Relaxed structures: C2/m NbSb2(20-1) on Ia-3 Gd2O3(110)

3 cells of NbSb2(20-1) on 1 of Gd2O3(110), with [1-32] along [1-1-1]; the film is strained by +3.7% and −2.3% in the plane and −0.1% along its normal. The learned potential PET-MAD placed the film on the substrate, for up to three pairs of terminations. DFT then relaxed up to 6 Å on each side of the interface, with the rest of the substrate held and the rest of the film rigid, and the same atoms of each slab alone.

The strained slab of C2/m NbSb2(20-1) alone (18 Nb and 36 Sb atoms), relaxed in r2SCAN+rVV10:
54
Lattice="9.281 0 0 -3.0936 8.7502 0 0 0 26.88" pbc="T T F"
Sb 7.664 0.661 6.899
Sb 0.445 3.578 6.898
Sb 2.508 6.494 6.898
Sb 2.232 0.128 7.032
Sb 4.294 3.045 7.032
Sb 6.356 5.961 7.031
Nb 4.973 0.377 7.894
Nb 7.035 3.293 7.894
Nb -0.184 6.211 7.894
Nb 0.243 1.534 8.956
Nb 2.305 4.451 8.956
Nb 4.368 7.367 8.956
Sb 3.025 1.754 9.485
Sb 5.088 4.671 9.485
Sb -2.131 7.587 9.485
Sb 6.774 1.291 9.943
Sb -0.445 4.208 9.943
Sb 1.618 7.125 9.943
Sb 0.085 1.646 11.919
Sb 2.147 4.563 11.919
Sb 4.21 7.479 11.919
Sb 3.796 1.2 12.24
Sb 5.859 4.117 12.24
Sb -1.36 7.034 12.24
Nb 6.586 1.424 12.872
Nb -0.632 4.341 12.872
Nb 1.43 7.258 12.872
Nb 1.869 2.573 14.018
Nb 3.932 5.49 14.018
Nb 5.994 8.406 14.018
Sb 4.654 2.795 14.654
Sb 6.716 5.711 14.654
Sb -0.502 8.628 14.654
Sb 8.367 2.35 14.97
Sb 1.148 5.267 14.97
Sb 3.21 8.184 14.97
Sb 1.7 2.691 16.934
Sb 3.762 5.607 16.934
Sb 5.825 8.524 16.934
Sb 5.435 2.237 17.337
Sb -1.784 5.154 17.337
Sb 0.278 8.071 17.337
Nb 8.215 2.457 17.892
Nb 0.997 5.374 17.892
Nb 3.059 8.291 17.892
Nb 1.435 0.693 18.935
Nb 3.497 3.609 18.935
Nb 5.559 6.526 18.935
Sb 4.205 0.922 19.799
Sb 6.267 3.839 19.799
Sb -0.951 6.755 19.799
Sb 8.017 0.407 20.024
Sb 0.798 3.323 20.024
Sb 2.861 6.24 20.024

The interface (40 Gd, 18 Nb, 60 O and 36 Sb atoms), relaxed in r2SCAN+rVV10:
154
Lattice="9.281 0 0 -3.0936 8.7502 0 0 0 46.08" pbc="T T F"
O 0.876 4.303 6.791
O 3.855 2.333 6.857
Gd 4.344 0.209 6.991
O 6.716 5.975 7.022
O 2.48 7.079 7.071
Gd 1.564 2.264 7.165
Gd 4.66 6.597 7.18
Gd -1.237 4.229 7.327
O 2.286 0.023 7.392
O -0.645 2.017 7.363
Gd 1.751 5.41 8.485
O 5.312 7.934 8.698
O 5.322 0.85 8.773
O 4.087 5.288 8.762
Gd -1.749 7.345 8.775
Gd 4.469 3.035 8.866
O 6.683 3.417 8.996
O -0.466 5.474 9.01
Gd 7.563 1.28 9.097
O 2.132 3.162 9.066
O -0.739 8.64 10.409
O 2.097 6.539 10.489
Gd 4.433 6.73 10.535
O -0.471 2.337 10.667
Gd -1.538 4.38 10.748
Gd 4.632 0 10.76
O 6.663 6.421 10.809
Gd 1.75 2.035 10.974
O 4.095 2.215 10.983
O 6.93 0.077 11.066
Gd -1.353 7.519 12.348
O 6.676 3.268 12.42
O 4.104 5.64 12.433
O -0.489 5.319 12.514
Gd 7.928 1.368 12.586
Gd 1.741 5.743 12.586
O 2.084 3.5 12.658
O 0.856 7.937 12.739
O 0.856 0.821 12.752
Gd 4.447 3.418 12.823
Gd 7.54 4.512 14.243
O 3.95 8.743 14.161
O -2.355 6.801 14.255
O 3.833 1.873 14.386
Gd 1.547 2.188 14.48
Gd 4.641 6.563 14.48
O -0.739 2.502 14.575
O 2.355 6.324 14.705
Gd 1.741 8.613 14.718
O 5.331 4.383 14.8
Gd 7.928 0.957 16.137
O 2.238 3.554 16.209
O -0.856 5.189 16.222
O 1.01 0.875 16.303
Gd 4.447 3.007 16.375
Gd -1.741 7.382 16.375
O 0.489 7.807 16.447
O 5.699 1.107 16.541
O 5.177 7.485 16.528
Gd 1.353 5.606 16.613
O 8.271 2.14 18.044
Gd 1.353 2.325 18.032
O 5.448 4.3 17.95
O 2.605 6.7 18.175
Gd 4.641 0 18.269
Gd -1.547 4.375 18.269
O 3.582 2.05 18.364
Gd 4.835 6.426 18.507
O -2.083 6.61 18.494
O 0.739 4.45 18.589
Gd 4.843 3.159 19.919
O 0.471 7.632 19.979
O 5.712 0.963 20.071
O 1.039 1.327 20.086
Gd 7.936 1.404 20.187
Gd 1.74 5.731 20.161
O 5.208 7.912 20.161
O 3.925 5.197 20.256
O 7.069 3.606 20.359
Gd -1.754 7.817 20.376
Gd 4.451 0.135 21.781
O 3.79 2.415 21.802
O 0.957 4.393 21.919
O 6.976 6.288 21.976
Gd 4.628 6.567 22.01
Gd 1.547 2.181 22.145
O 2.347 6.892 22.116
O -0.702 2.028 22.298
O 2.237 0.014 22.445
Gd -1.328 4.278 22.392
O 5.368 8.07 23.44
O 4.052 5.06 23.471
O 5.458 0.86 23.576
Gd 1.876 5.402 23.706
Gd 4.545 2.966 23.832
Gd -1.863 7.475 23.846
O 6.717 3.36 23.931
Gd 7.498 1.179 24.061
O -0.444 5.687 24.192
O 2.255 3.113 24.364
Sb 4.54 6.499 26.349
Sb 0.463 0.629 26.374
Sb 2.347 3.492 26.438
Sb -0.724 5.728 26.364
Sb 4.37 0.007 26.495
Sb 6.438 3.003 26.657
Nb 1.92 6.144 27.397
Nb 7.055 0.331 27.502
Nb -0.194 3.207 27.525
Nb 2.311 1.45 28.431
Nb 4.391 4.392 28.393
Nb 6.432 7.332 28.395
Sb 5.071 1.684 29.024
Sb -0.049 7.518 28.975
Sb 7.165 4.68 29.057
Sb -0.405 1.205 29.507
Sb 1.654 4.134 29.463
Sb 3.727 7.035 29.453
Sb 2.165 1.588 31.423
Sb 4.227 4.505 31.423
Sb 6.29 7.422 31.423
Sb 5.876 1.143 31.744
Sb -1.343 4.059 31.744
Sb 0.72 6.976 31.744
Nb 8.666 1.367 32.376
Nb 1.448 4.283 32.376
Nb 3.51 7.2 32.376
Nb 3.949 2.515 33.523
Nb 6.012 5.432 33.523
Nb -1.207 8.349 33.523
Sb 6.734 2.737 34.158
Sb -0.485 5.654 34.158
Sb 1.578 8.57 34.158
Sb 1.165 2.293 34.474
Sb 3.228 5.21 34.474
Sb 5.29 8.126 34.474
Sb 3.78 2.633 36.438
Sb 5.842 5.55 36.438
Sb -1.376 8.467 36.438
Sb 7.515 2.18 36.842
Sb 0.296 5.097 36.842
Sb 2.358 8.013 36.842
Nb 1.014 2.4 37.396
Nb 3.076 5.316 37.396
Nb 5.139 8.233 37.396
Nb 3.514 0.635 38.439
Nb 5.577 3.552 38.439
Nb -1.642 6.468 38.439
Sb 6.285 0.864 39.303
Sb -0.934 3.781 39.303
Sb 1.129 6.698 39.303
Sb 0.816 0.349 39.529
Sb 2.878 3.266 39.529
Sb 4.941 6.182 39.529
